Relaxed structures from a DFT study of one Rh atom on free-standing monolayer 1H-MoS2 with one S vacancy in the upper face, at 6% biaxial tension

They can include metastable forms and reference structures, such as a clean host or a free molecule. Learned potentials proposed many of the starting structures, and made any amorphous part.

A slab (Mo27RhS53, net moment 3 μB), relaxed in r2SCAN+rVV10:
81
Lattice="15.1323 8.7367 0 -15.1323 8.7367 0 0 0 17" pbc="T T F"
S -5.052 2.916 7.041
S -1.72 2.974 6.993
S 1.768 3.046 6.958
S -10.039 5.795 7.036
S -6.705 5.81 7.032
S -3.362 5.841 7.025
S 0.015 5.832 7.032
S 6.748 5.826 7.025
S 3.408 5.882 7.013
S -11.64 8.718 6.996
S -8.349 8.719 7.024
S -5.034 8.712 7.028
S -1.673 8.714 7.025
S 1.703 8.727 7.025
S 5.07 8.739 7.028
S 8.392 8.726 7.025
S 11.696 8.737 6.993
S -6.708 11.633 7.025
S -3.391 11.579 7.013
S 0.01 11.593 7.029
S 3.406 11.605 7.024
S 6.748 11.636 7.032
S -10.036 11.666 7.029
S -1.755 14.417 6.958
S -5.044 14.542 7.032
S 1.762 14.457 6.996
S -15.094 8.713 7.615
Mo 1.958 1.181 8.448
Mo -0.045 15.185 8.448
Mo -1.883 1.086 8.498
Mo -6.718 3.877 8.537
Mo -3.368 3.92 8.531
Mo 0.021 3.888 8.513
Mo 3.415 3.965 8.512
Mo -11.709 6.759 8.522
Mo -8.367 6.78 8.532
Mo -5.033 6.785 8.537
Mo -1.677 6.794 8.528
Mo 1.714 6.805 8.525
Mo 5.076 6.81 8.531
Mo 8.409 6.79 8.528
Mo -10.008 9.699 8.521
Mo -6.697 9.692 8.533
Mo -3.361 9.671 8.531
Mo 0.013 9.672 8.525
Mo 3.389 9.689 8.533
Mo 6.739 9.701 8.537
Mo 10.052 9.692 8.531
Mo -1.727 12.532 8.512
Mo -8.371 12.624 8.525
Mo -5.037 12.585 8.525
Mo 1.727 12.552 8.521
Mo 5.076 12.59 8.532
Mo -3.358 15.509 8.513
Rh -15.008 8.664 9.819
S -5.043 2.91 10.027
S -1.684 2.937 10.029
S 1.747 2.985 10.019
S -10.05 5.801 10.023
S -6.707 5.812 10.042
S -3.355 5.837 10.04
S 0.019 5.819 10.012
S 6.749 5.822 10.034
S 3.402 5.865 10.034
S -11.71 8.739 10.003
S -8.362 8.725 10.035
S -5.033 8.716 10.04
S -1.668 8.716 10.034
S 1.699 8.724 10.032
S 5.066 8.735 10.04
S 8.399 8.722 10.04
S 11.745 8.725 10.029
S -6.707 11.638 10.032
S -3.379 11.593 10.034
S 0.005 11.606 10.009
S 3.394 11.614 10.035
S 6.744 11.637 10.042
S -10.05 11.664 10.009
S -5.031 14.545 10.012
S -1.713 14.466 10.019
S 1.708 14.507 10.003

A slab (Mo27RhS53, net moment 3 μB), relaxed in r2SCAN+rVV10:
81
Lattice="15.1323 8.7367 0 -15.1323 8.7367 0 0 0 17" pbc="T T F"
S -5.043 2.911 6.975
S -1.685 2.938 6.971
S 1.747 2.987 6.979
S -10.049 5.801 6.976
S -6.706 5.812 6.959
S -3.355 5.837 6.961
S 0.019 5.82 6.989
S 6.749 5.822 6.968
S 3.402 5.866 6.966
S -11.709 8.739 6.995
S -8.361 8.725 6.965
S -5.033 8.716 6.962
S -1.669 8.716 6.968
S 1.699 8.725 6.969
S 5.067 8.735 6.962
S 8.399 8.722 6.961
S 11.744 8.725 6.971
S -6.707 11.638 6.969
S -3.38 11.592 6.966
S 0.005 11.605 6.991
S 3.395 11.613 6.965
S 6.745 11.636 6.959
S -10.049 11.664 6.991
S -5.032 14.545 6.989
S -1.714 14.465 6.979
S 1.708 14.506 6.995
Rh -15.008 8.664 7.178
Mo -1.883 1.086 8.503
Mo 1.959 1.181 8.548
Mo -6.718 3.877 8.464
Mo -3.368 3.92 8.471
Mo 0.021 3.888 8.487
Mo 3.415 3.965 8.487
Mo -11.709 6.759 8.476
Mo -8.367 6.78 8.468
Mo -5.033 6.785 8.465
Mo -1.676 6.794 8.473
Mo 1.714 6.805 8.476
Mo 5.076 6.81 8.47
Mo 8.409 6.79 8.473
Mo -10.008 9.699 8.478
Mo -6.697 9.692 8.468
Mo -3.361 9.671 8.47
Mo 0.012 9.672 8.476
Mo 3.389 9.689 8.468
Mo 6.739 9.701 8.465
Mo 10.052 9.692 8.471
Mo -1.727 12.532 8.487
Mo -8.371 12.625 8.475
Mo -5.037 12.584 8.476
Mo 1.727 12.552 8.478
Mo 5.076 12.59 8.468
Mo -0.045 15.185 8.548
Mo -3.358 15.509 8.487
S -15.092 8.712 9.381
S -5.052 2.916 9.961
S -1.719 2.973 10.007
S 1.768 3.044 10.041
S -10.04 5.796 9.964
S -6.705 5.81 9.97
S -3.362 5.841 9.977
S 0.016 5.832 9.969
S 6.748 5.826 9.977
S 3.408 5.881 9.988
S -11.641 8.718 10.002
S -8.35 8.719 9.976
S -5.034 8.712 9.973
S -1.672 8.715 9.977
S 1.703 8.728 9.976
S 5.07 8.739 9.973
S 8.392 8.726 9.977
S 11.697 8.737 10.007
S -6.708 11.632 9.976
S -3.391 11.58 9.988
S 0.01 11.594 9.971
S 3.405 11.606 9.976
S 6.747 11.637 9.97
S -10.036 11.666 9.971
S -1.754 14.418 10.041
S -5.044 14.542 9.969
S 1.761 14.457 10.002

A slab (Mo27RhS53, net moment 3 μB), relaxed in r2SCAN+rVV10:
81
Lattice="15.1323 8.7367 0 -15.1323 8.7367 0 0 0 17" pbc="T T F"
S -1.692 2.931 6.94
S 1.689 2.932 6.94
S -11.749 8.734 6.941
S 11.747 8.735 6.94
S -1.695 14.543 6.94
S 1.693 14.542 6.94
S -5.041 2.909 6.969
S 5.039 2.909 6.97
S -10.073 5.815 6.966
S -6.715 5.819 6.968
S -3.361 5.835 6.966
S -0.001 5.843 6.965
S 3.358 5.836 6.967
S 6.713 5.819 6.968
S 10.072 5.816 6.966
S -8.4 8.728 6.967
S -5.045 8.737 6.97
S -1.684 8.749 6.968
S 1.682 8.749 6.968
S 5.043 8.737 6.97
S 8.398 8.728 6.967
S 15.13 8.736 6.977
S -6.737 11.642 6.968
S -3.375 11.647 6.967
S 3.373 11.646 6.967
S 6.735 11.641 6.969
S -0.001 11.653 6.969
Mo -1.712 0.987 8.424
Mo 1.707 0.987 8.425
Mo -0.001 15.498 8.424
Mo -6.718 3.878 8.469
Mo -3.358 3.891 8.46
Mo -0.002 3.888 8.455
Mo 3.355 3.891 8.46
Mo 6.716 3.878 8.468
Mo -11.766 6.791 8.456
Mo -8.396 6.788 8.466
Mo -5.039 6.795 8.469
Mo -1.683 6.808 8.465
Mo 1.68 6.809 8.465
Mo 5.037 6.796 8.469
Mo 8.395 6.788 8.466
Mo 11.765 6.793 8.456
Mo -10.086 9.697 8.46
Mo -6.729 9.702 8.469
Mo -3.367 9.712 8.469
Mo -0.001 9.716 8.468
Mo 3.365 9.712 8.469
Mo 6.727 9.702 8.47
Mo 10.083 9.698 8.46
Mo -5.057 12.614 8.466
Mo -1.693 12.621 8.46
Mo 1.69 12.621 8.46
Mo 5.055 12.613 8.466
S -1.658 2.886 9.944
S 1.655 2.887 9.944
S -11.806 8.727 9.945
S 11.803 8.729 9.945
S -1.672 14.595 9.945
S 1.67 14.595 9.945
S -5.036 2.906 9.96
S 5.033 2.907 9.96
S -10.084 5.821 9.955
S -6.718 5.819 9.968
S -3.356 5.827 9.966
S -0.002 5.83 9.954
S 3.353 5.827 9.966
S 6.715 5.819 9.968
S 10.082 5.822 9.955
S -8.41 8.728 9.966
S -5.045 8.736 9.969
S -1.683 8.747 9.968
S 1.68 8.747 9.968
S 5.043 8.736 9.969
S 8.408 8.728 9.966
S -6.735 11.644 9.968
S 6.733 11.643 9.969
S -3.37 11.655 9.966
S -0.001 11.66 9.96
S 3.368 11.654 9.966
Rh 0.005 0.002 10.06

A slab (Mo27RhS53, net moment 3 μB), relaxed in r2SCAN+rVV10:
81
Lattice="15.1323 8.7367 0 -15.1323 8.7367 0 0 0 17" pbc="T T F"
S -1.678 3.188 6.936
S -3.334 6.039 6.95
S 11.526 8.591 6.936
S -4.879 2.816 7.043
S 1.721 2.958 6.972
S 6.67 5.749 7
S -10.046 5.8 7.03
S -6.678 5.773 7.027
S 3.378 5.831 6.999
S 0.05 5.94 6.989
S 8.233 8.605 6.952
S -11.691 8.712 6.981
S -8.371 8.683 7.016
S 5.023 8.724 7.016
S -5.043 8.759 7.016
S -1.644 8.822 6.999
S 1.713 8.782 7.002
S -10.08 11.601 7.009
S -6.749 11.597 7.003
S -3.36 11.631 6.998
S 3.426 11.644 7.016
S 6.793 11.633 7.027
S 0.045 11.665 7.008
S -5.121 14.459 6.992
S -1.703 14.506 6.975
S 1.744 14.506 6.983
S -15.098 8.718 7.318
Mo -2.895 1.67 8.453
Mo -6.635 3.83 8.514
Mo 3.385 3.885 8.503
Mo 0.082 4 8.457
Mo -3.245 4.227 8.488
Mo 8.322 6.704 8.503
Mo -11.739 6.779 8.523
Mo -8.359 6.757 8.527
Mo -5.018 6.835 8.52
Mo 5.031 6.769 8.512
Mo -1.644 6.913 8.502
Mo 1.72 6.851 8.501
Mo 9.848 9.433 8.49
Mo -10.045 9.66 8.512
Mo -6.725 9.686 8.52
Mo -3.347 9.73 8.511
Mo 0.038 9.749 8.509
Mo 3.379 9.717 8.52
Mo 6.702 9.664 8.521
Mo -13.305 9.753 8.454
Mo -8.425 12.565 8.51
Mo -5.072 12.556 8.502
Mo -1.673 12.598 8.503
Mo 1.742 12.604 8.513
Mo 5.1 12.597 8.527
Mo -3.427 15.404 8.461
Mo 0.038 15.382 8.46
Rh 14.245 9.24 9.261
S -4.796 2.769 9.924
S 1.7 2.927 9.985
S -1.592 3.1 10.014
S 6.677 5.75 10.018
S -10.052 5.804 10.022
S -6.666 5.766 10.017
S 3.365 5.825 10.01
S 0.05 5.903 9.986
S 11.653 8.56 10.017
S -11.762 8.722 10.011
S -8.378 8.693 10.03
S 5.024 8.715 10.021
S -5.035 8.762 10.021
S -1.641 8.814 10.017
S 1.704 8.769 10.02
S -10.089 11.606 10.009
S -6.743 11.61 10.02
S -3.362 11.643 10.01
S 3.414 11.645 10.029
S 6.805 11.627 10.018
S 0.036 11.67 10.01
S -5.091 14.475 9.987
S -1.687 14.535 9.983
S 1.702 14.56 10.011
S -3.31 6.019 10.062
S 8.262 8.594 10.064

A slab (Mo27RhS53, net moment 3 μB), relaxed in r2SCAN+rVV10:
81
Lattice="15.1323 8.7367 0 -15.1323 8.7367 0 0 0 17" pbc="T T F"
S 0.039 5.946 6.95
S -3.352 6.068 6.908
S 8.227 8.58 6.908
S -11.624 8.667 6.888
S 1.768 14.464 6.943
S 1.733 2.922 7.007
S -1.729 3.232 6.991
S 6.656 5.739 6.969
S -6.67 5.772 6.964
S 3.362 5.787 6.984
S -8.342 8.687 6.951
S 5.016 8.684 6.969
S 11.587 8.653 6.982
S -5.036 8.792 6.956
S -1.645 8.837 6.958
S 1.71 8.765 6.965
S 10.241 11.541 7.026
S -10.094 11.61 6.985
S -6.75 11.621 6.958
S 3.441 11.607 6.959
S 6.801 11.607 6.968
S -3.358 11.66 6.966
S 0.047 11.668 6.981
S -5.119 14.482 6.967
S -1.696 14.527 6.981
S 5.118 14.504 6.96
S -0.013 0.012 7.658
Mo -2.946 1.731 8.521
Mo 3.378 3.865 8.505
Mo 0.023 4.092 8.508
Mo -3.32 4.279 8.473
Mo 5.017 6.746 8.485
Mo 8.302 6.698 8.474
Mo -8.34 6.75 8.459
Mo 1.706 6.841 8.473
Mo -5.034 6.873 8.464
Mo -1.654 6.935 8.465
Mo 9.802 9.438 8.471
Mo -13.142 9.643 8.483
Mo -10.008 9.642 8.46
Mo 6.689 9.641 8.469
Mo -6.715 9.703 8.463
Mo 3.388 9.693 8.472
Mo -3.349 9.75 8.466
Mo 0.039 9.75 8.471
Mo -8.427 12.562 8.48
Mo -5.08 12.57 8.467
Mo -1.676 12.603 8.481
Mo 1.785 12.567 8.478
Mo 5.116 12.569 8.464
Mo 8.484 12.567 8.466
Mo 0.117 15.285 8.474
Mo -3.45 15.421 8.467
Mo 3.441 15.484 8.45
Rh -0.381 1.558 9.279
S 10.272 11.51 9.916
S 1.664 2.803 10.019
S 6.665 5.739 9.991
S -6.672 5.776 9.96
S 3.352 5.808 9.992
S 0.034 5.974 9.993
S -3.353 6.086 10.023
S -11.623 8.647 9.99
S 8.225 8.584 10.031
S 11.552 8.608 9.988
S -8.342 8.685 9.967
S 5.02 8.696 9.981
S -5.04 8.791 9.97
S -1.649 8.835 9.976
S 1.708 8.769 9.979
S -10.08 11.586 9.978
S -6.741 11.612 9.981
S 3.448 11.609 9.982
S 6.801 11.611 9.964
S -3.368 11.654 9.975
S 0.048 11.664 9.972
S -5.115 14.476 9.97
S -1.68 14.543 9.973
S 1.794 14.485 9.995
S 5.116 14.513 9.952
S -1.731 3.302 10.112

A slab (Mo27RhS53, net moment 3 μB), relaxed in r2SCAN+rVV10:
81
Lattice="15.1323 8.7367 0 -15.1323 8.7367 0 0 0 17" pbc="T T F"
S -5.067 2.925 6.992
S -1.706 2.931 6.983
S 1.705 2.932 6.983
S 5.065 2.925 6.993
S -10.1 5.83 6.996
S -6.734 5.83 6.978
S -3.374 5.845 6.977
S -0.001 5.812 6.996
S 3.372 5.845 6.977
S 6.731 5.83 6.978
S 10.098 5.83 6.996
S -11.742 8.748 6.983
S -8.385 8.736 6.977
S -5.045 8.737 6.978
S -1.684 8.727 6.979
S 1.681 8.727 6.979
S 5.043 8.737 6.978
S 8.383 8.735 6.976
S 11.74 8.748 6.983
S -3.376 11.629 6.977
S -0.001 11.623 6.994
S 3.373 11.63 6.977
S -6.718 11.653 6.978
S 6.716 11.652 6.978
S -1.686 14.53 6.983
S 1.685 14.53 6.984
Rh 0.002 17.47 7.107
Mo -1.864 1.075 8.509
Mo 1.862 1.076 8.508
Mo -6.745 3.893 8.481
Mo -3.385 3.923 8.488
Mo -0.001 3.864 8.49
Mo 3.382 3.924 8.488
Mo 6.742 3.894 8.482
Mo -11.787 6.804 8.49
Mo -8.401 6.802 8.483
Mo -5.051 6.802 8.481
Mo -1.692 6.798 8.484
Mo 1.689 6.798 8.485
Mo 5.049 6.802 8.481
Mo 8.398 6.802 8.484
Mo 11.785 6.804 8.489
Mo -10.044 9.706 8.488
Mo -6.718 9.709 8.481
Mo -3.367 9.698 8.482
Mo -0.001 9.686 8.483
Mo 3.364 9.698 8.481
Mo 6.715 9.709 8.481
Mo 10.042 9.705 8.487
Mo -5.043 12.61 8.484
Mo -1.707 12.58 8.489
Mo 1.705 12.581 8.489
Mo 5.041 12.61 8.484
Mo -0.001 15.321 8.509
S -0.001 0 9.681
S -5.072 2.927 9.978
S 5.07 2.928 9.979
S -1.733 2.961 10.023
S 1.731 2.961 10.023
S -10.095 5.828 9.975
S -6.732 5.83 9.985
S -3.377 5.85 9.991
S -0.002 5.817 9.975
S 6.73 5.83 9.986
S 10.093 5.828 9.975
S 3.375 5.85 9.991
S -8.379 8.735 9.991
S -5.045 8.736 9.984
S -1.685 8.728 9.986
S 1.682 8.729 9.986
S 5.043 8.737 9.984
S 8.377 8.736 9.991
S -11.703 8.756 10.023
S 11.701 8.755 10.023
S -3.38 11.624 9.991
S -0.001 11.618 9.98
S 3.378 11.624 9.991
S -6.719 11.651 9.986
S 6.717 11.651 9.985
S -1.7 14.492 10.023
S 1.698 14.492 10.024

A slab (Mo27RhS53, net moment 3 μB), relaxed in r2SCAN+rVV10:
81
Lattice="15.1323 8.7367 0 -15.1323 8.7367 0 0 0 17" pbc="T T F"
S -1.697 2.999 6.916
S 1.823 3.353 6.882
S 11.432 8.629 6.927
S -3.361 5.842 7.05
S 0.006 6.012 7.017
S -11.513 8.726 7.049
S 10.044 11.643 7.044
S -1.887 14.323 6.982
S 1.74 14.512 7.014
S -0.514 17.068 6.999
S -10.027 5.805 7.079
S -6.695 5.808 7.07
S 6.709 5.83 7.094
S 3.427 5.96 7.075
S -8.279 8.704 7.078
S -5.015 8.705 7.088
S 8.291 8.719 7.072
S -1.683 8.761 7.08
S 1.693 8.794 7.079
S 5.033 8.782 7.089
S -6.719 11.613 7.099
S -3.424 11.563 7.083
S -0.01 11.626 7.081
S 3.385 11.65 7.07
S -9.998 11.666 7.107
S 6.721 11.651 7.075
S -5.152 14.484 7.072
Rh 0.35 1.576 7.27
Mo 13.078 9.574 8.298
Mo 0.034 4.077 8.421
Mo -0.166 15.212 8.38
Mo 2.241 1.295 8.525
Mo -3.37 3.877 8.509
Mo -11.706 6.794 8.54
Mo 9.971 9.676 8.545
Mo -3.479 15.46 8.526
Mo 3.454 4.033 8.572
Mo -8.34 6.775 8.584
Mo -5.02 6.769 8.578
Mo -1.678 6.829 8.564
Mo 8.354 6.785 8.589
Mo 1.701 6.878 8.576
Mo 5.063 6.863 8.602
Mo -9.903 9.668 8.599
Mo -6.666 9.672 8.607
Mo -3.366 9.67 8.601
Mo 0.002 9.717 8.586
Mo 3.364 9.742 8.594
Mo 6.692 9.729 8.595
Mo -1.763 12.526 8.576
Mo -8.368 12.628 8.603
Mo -5.072 12.567 8.598
Mo 1.704 12.611 8.554
Mo 5.062 12.616 8.58
Mo 8.407 12.612 8.567
S -1.655 2.813 9.862
S 1.758 3.126 10.027
S 0.006 5.876 10.049
S 11.667 8.683 10.001
S 10.102 11.637 10.033
S -1.774 14.495 10.027
S 1.626 14.595 9.982
S -10.065 5.82 10.058
S -6.687 5.792 10.086
S -3.335 5.777 10.051
S 6.719 5.837 10.108
S 3.399 5.924 10.097
S -11.597 8.713 10.088
S -8.292 8.688 10.118
S -5.008 8.682 10.109
S -1.67 8.732 10.093
S 8.348 8.736 10.091
S 1.683 8.78 10.097
S 5.032 8.787 10.111
S -6.715 11.621 10.113
S -3.399 11.59 10.11
S -10.032 11.666 10.08
S 0 11.655 10.066
S 3.364 11.678 10.085
S 6.733 11.666 10.091
S -5.094 14.529 10.074

A slab (Mo27RhS53, net moment 3 μB), relaxed in r2SCAN+rVV10:
81
Lattice="15.1323 8.7367 0 -15.1323 8.7367 0 0 0 17" pbc="T T F"
S -10.064 5.819 6.942
S -6.687 5.792 6.914
S -3.335 5.777 6.949
S 6.719 5.837 6.892
S 3.399 5.924 6.903
S -11.597 8.714 6.912
S -8.292 8.688 6.881
S -5.008 8.682 6.891
S -1.67 8.732 6.907
S 8.348 8.735 6.909
S 1.683 8.78 6.902
S 5.032 8.787 6.889
S -6.715 11.621 6.887
S -3.399 11.59 6.89
S -10.032 11.666 6.92
S 0 11.655 6.933
S 3.365 11.678 6.914
S 6.733 11.666 6.909
S -5.094 14.529 6.926
S 1.758 3.127 6.973
S 0.006 5.876 6.951
S 11.667 8.683 6.999
S 10.102 11.637 6.967
S -1.774 14.495 6.972
S 1.626 14.594 7.017
S -1.655 2.813 7.138
Mo 3.454 4.034 8.428
Mo -8.34 6.775 8.416
Mo -5.02 6.769 8.422
Mo -1.678 6.829 8.436
Mo 8.354 6.785 8.41
Mo 1.701 6.878 8.424
Mo 5.063 6.863 8.398
Mo -9.903 9.668 8.401
Mo -6.666 9.671 8.393
Mo -3.366 9.67 8.398
Mo 0.002 9.717 8.414
Mo 3.364 9.742 8.406
Mo 6.692 9.729 8.405
Mo -1.763 12.525 8.424
Mo -8.368 12.628 8.397
Mo -5.072 12.566 8.402
Mo 1.704 12.611 8.445
Mo 5.062 12.616 8.419
Mo 8.407 12.612 8.433
Mo 2.241 1.296 8.475
Mo -3.37 3.877 8.491
Mo -11.706 6.794 8.459
Mo 9.97 9.676 8.455
Mo -3.479 15.46 8.475
Mo 0.034 4.078 8.579
Mo -0.166 15.212 8.62
Mo 13.078 9.573 8.702
Rh 0.35 1.577 9.729
S -10.027 5.805 9.921
S -6.695 5.807 9.93
S 6.709 5.83 9.906
S 3.427 5.96 9.925
S -8.279 8.704 9.921
S -5.015 8.705 9.912
S 8.291 8.719 9.928
S -1.683 8.762 9.92
S 1.694 8.795 9.921
S 5.033 8.782 9.911
S -6.72 11.613 9.9
S -3.424 11.563 9.917
S -0.01 11.626 9.919
S 3.385 11.649 9.929
S -9.998 11.665 9.893
S 6.721 11.651 9.925
S -5.152 14.484 9.928
S -3.361 5.842 9.95
S 0.006 6.013 9.984
S -11.513 8.726 9.95
S 10.044 11.643 9.956
S -1.887 14.323 10.018
S 1.741 14.512 9.985
S -0.512 17.068 9.999
S -1.697 2.999 10.084
S 1.823 3.353 10.119
S 11.432 8.629 10.073

A slab (Mo27RhS53, net moment 3 μB), relaxed in r2SCAN+rVV10:
81
Lattice="15.1323 8.7367 0 -15.1323 8.7367 0 0 0 17" pbc="T T F"
S -1.734 3.015 6.993
S 1.73 3.016 6.994
S -6.725 5.827 7.029
S 6.716 5.826 7.029
S 10.066 5.81 7.031
S -3.382 5.863 7.027
S -0.003 5.861 7.039
S 3.375 5.863 7.029
S -11.611 8.724 6.957
S -8.336 8.725 7.017
S -5.033 8.736 7.033
S -1.684 8.739 7.036
S 1.677 8.74 7.036
S 5.024 8.736 7.033
S 8.327 8.725 7.014
S 11.602 8.723 6.953
S -6.716 11.645 7.028
S -3.384 11.616 7.026
S -0.003 11.616 7.041
S 3.376 11.617 7.027
S 6.708 11.646 7.028
S -10.048 11.665 7.032
S 10.041 11.665 7.029
S -1.722 14.472 6.988
S 1.716 14.473 6.989
S 5.058 14.548 7.033
S -0.003 0.023 7.604
Mo -13.135 9.821 8.443
Mo 13.127 9.819 8.439
Mo -3.4 3.935 8.52
Mo -0.002 3.931 8.521
Mo 3.394 3.935 8.524
Mo -11.758 6.79 8.511
Mo -8.385 6.797 8.529
Mo -5.05 6.805 8.538
Mo -1.693 6.815 8.536
Mo 1.686 6.815 8.538
Mo 5.042 6.806 8.538
Mo 8.377 6.797 8.526
Mo 11.749 6.788 8.508
Mo -9.994 9.69 8.515
Mo -6.699 9.705 8.536
Mo -3.365 9.7 8.541
Mo -0.004 9.694 8.541
Mo 3.357 9.7 8.542
Mo 6.691 9.706 8.535
Mo 9.987 9.69 8.51
Mo -8.387 12.626 8.529
Mo -5.05 12.603 8.53
Mo -1.716 12.574 8.529
Mo 1.709 12.574 8.529
Mo 5.043 12.603 8.531
Mo 8.38 12.626 8.528
Mo -0.003 15.277 8.488
Rh -0.006 0.117 9.809
S -1.717 2.936 9.998
S 1.71 2.938 10.002
S -10.088 5.823 10.014
S -6.73 5.823 10.036
S -3.379 5.845 10.038
S -0.004 5.844 10.026
S 3.372 5.847 10.039
S 6.724 5.824 10.036
S 10.08 5.823 10.011
S -11.679 8.736 10.018
S -8.356 8.728 10.038
S -5.037 8.735 10.045
S -1.685 8.737 10.046
S 1.677 8.737 10.047
S 5.03 8.735 10.045
S 8.349 8.729 10.035
S 11.671 8.735 10.014
S -6.718 11.65 10.037
S -3.381 11.629 10.041
S -0.004 11.63 10.027
S 3.374 11.629 10.043
S 6.711 11.649 10.037
S -10.059 11.653 10.012
S 10.052 11.652 10.008
S -1.705 14.526 10.023
S 1.697 14.525 10.025

A slab (Mo27RhS53, net moment 3 μB), relaxed in r2SCAN+rVV10:
81
Lattice="15.1323 8.7367 0 -15.1323 8.7367 0 0 0 17" pbc="T T F"
S -1.73 3.305 6.884
S 1.663 2.796 6.981
S 6.667 5.731 7.011
S -6.67 5.768 7.043
S 3.355 5.801 7.01
S 0.037 5.97 7.009
S -3.351 6.08 6.98
S -11.622 8.64 7.013
S 8.229 8.576 6.97
S 11.557 8.599 7.012
S -8.341 8.676 7.036
S 5.024 8.688 7.021
S -5.039 8.782 7.032
S -1.646 8.829 7.027
S 1.711 8.762 7.025
S -10.078 11.578 7.025
S -6.74 11.603 7.021
S -3.368 11.643 7.028
S 3.453 11.599 7.023
S 6.805 11.602 7.039
S 0.052 11.658 7.036
S -5.115 14.466 7.033
S -1.688 14.531 7.03
S 1.799 14.471 7.013
S 10.275 11.502 7.085
S 5.119 14.504 7.053
Rh -0.381 1.564 7.718
Mo -2.941 1.726 8.477
Mo 3.381 3.86 8.498
Mo 0.024 4.087 8.491
Mo -3.319 4.274 8.528
Mo -8.336 6.742 8.545
Mo 5.02 6.738 8.518
Mo 8.304 6.691 8.528
Mo 1.708 6.833 8.53
Mo -5.033 6.865 8.539
Mo -1.652 6.928 8.538
Mo 9.807 9.43 8.53
Mo -13.137 9.64 8.52
Mo -10.006 9.634 8.543
Mo 6.694 9.632 8.533
Mo -6.714 9.695 8.54
Mo -3.349 9.741 8.537
Mo 0.041 9.743 8.534
Mo 3.393 9.683 8.532
Mo -8.425 12.553 8.522
Mo -5.08 12.56 8.535
Mo -1.679 12.593 8.525
Mo 1.794 12.555 8.53
Mo 5.122 12.559 8.54
Mo 8.489 12.559 8.537
Mo 0.117 15.252 8.54
Mo -3.449 15.411 8.533
Mo 3.447 15.474 8.555
S 15.123 8.735 9.314
S 1.735 2.918 9.994
S -1.727 3.228 10.008
S 6.658 5.731 10.033
S -6.667 5.763 10.039
S 3.366 5.78 10.019
S 11.593 8.645 10.017
S 5.022 8.675 10.034
S -5.036 8.783 10.047
S -1.643 8.829 10.046
S 1.713 8.757 10.039
S 10.246 11.532 9.975
S -10.091 11.603 10.018
S -6.75 11.613 10.044
S -3.361 11.648 10.038
S 3.449 11.595 10.046
S 6.806 11.598 10.035
S 0.05 11.659 10.024
S -5.119 14.474 10.033
S -1.706 14.511 10.025
S 5.124 14.495 10.044
S 0.041 5.939 10.053
S -3.35 6.061 10.095
S 8.232 8.572 10.094
S -11.622 8.657 10.116
S -8.341 8.679 10.053
S 1.784 14.45 10.068

A slab (Mo27RhS53, net moment 3 μB), relaxed in r2SCAN+rVV10:
81
Lattice="15.1323 8.7367 0 -15.1323 8.7367 0 0 0 17" pbc="T T F"
S -1.717 2.941 6.996
S 1.714 2.941 6.996
S -10.083 5.822 6.989
S -6.728 5.824 6.969
S -3.378 5.848 6.965
S -0.002 5.848 6.977
S 3.375 5.848 6.965
S 6.725 5.824 6.969
S 10.079 5.822 6.989
S -11.671 8.736 6.979
S -8.352 8.729 6.967
S -5.035 8.736 6.962
S -1.683 8.738 6.959
S 1.68 8.738 6.959
S 5.031 8.735 6.962
S 8.348 8.729 6.967
S 11.668 8.736 6.98
S -6.716 11.649 6.968
S -3.381 11.628 6.961
S -0.002 11.629 6.974
S 3.377 11.628 6.961
S 6.713 11.649 6.968
S -10.056 11.654 6.992
S 10.053 11.654 6.992
S -1.705 14.524 6.971
S 1.702 14.524 6.971
Rh -0.002 0.121 7.177
Mo -3.399 3.935 8.479
Mo -0.002 3.931 8.477
Mo 3.395 3.935 8.479
Mo -11.755 6.79 8.487
Mo -8.382 6.797 8.476
Mo -5.047 6.806 8.468
Mo -1.691 6.816 8.468
Mo 1.688 6.816 8.468
Mo 5.044 6.806 8.468
Mo 8.379 6.797 8.476
Mo 11.751 6.79 8.487
Mo -9.991 9.69 8.488
Mo -6.697 9.706 8.47
Mo -3.362 9.701 8.465
Mo -0.002 9.695 8.464
Mo 3.359 9.701 8.464
Mo 6.694 9.706 8.47
Mo 9.988 9.691 8.488
Mo -13.131 9.82 8.549
Mo 13.128 9.82 8.55
Mo -8.385 12.627 8.476
Mo -5.048 12.603 8.474
Mo -1.714 12.575 8.471
Mo 1.711 12.575 8.47
Mo 5.045 12.603 8.473
Mo 8.382 12.627 8.476
Mo -0.002 15.28 8.502
S -0.002 0.026 9.382
S -1.732 3.012 10.003
S 1.729 3.012 10.002
S -6.723 5.827 9.976
S 6.719 5.827 9.977
S 10.071 5.813 9.969
S -3.379 5.862 9.977
S -0.001 5.859 9.964
S 3.376 5.862 9.976
S -11.612 8.724 10.041
S -8.335 8.726 9.988
S -5.03 8.737 9.973
S -1.682 8.74 9.97
S 1.678 8.74 9.969
S 5.027 8.737 9.973
S 8.332 8.726 9.988
S 11.608 8.724 10.041
S -6.714 11.647 9.977
S -3.38 11.62 9.977
S -0.002 11.619 9.96
S 3.377 11.62 9.976
S 6.71 11.647 9.977
S -10.048 11.664 9.972
S 10.045 11.664 9.972
S -1.718 14.477 10.006
S 1.715 14.477 10.006
S 5.058 14.55 9.969
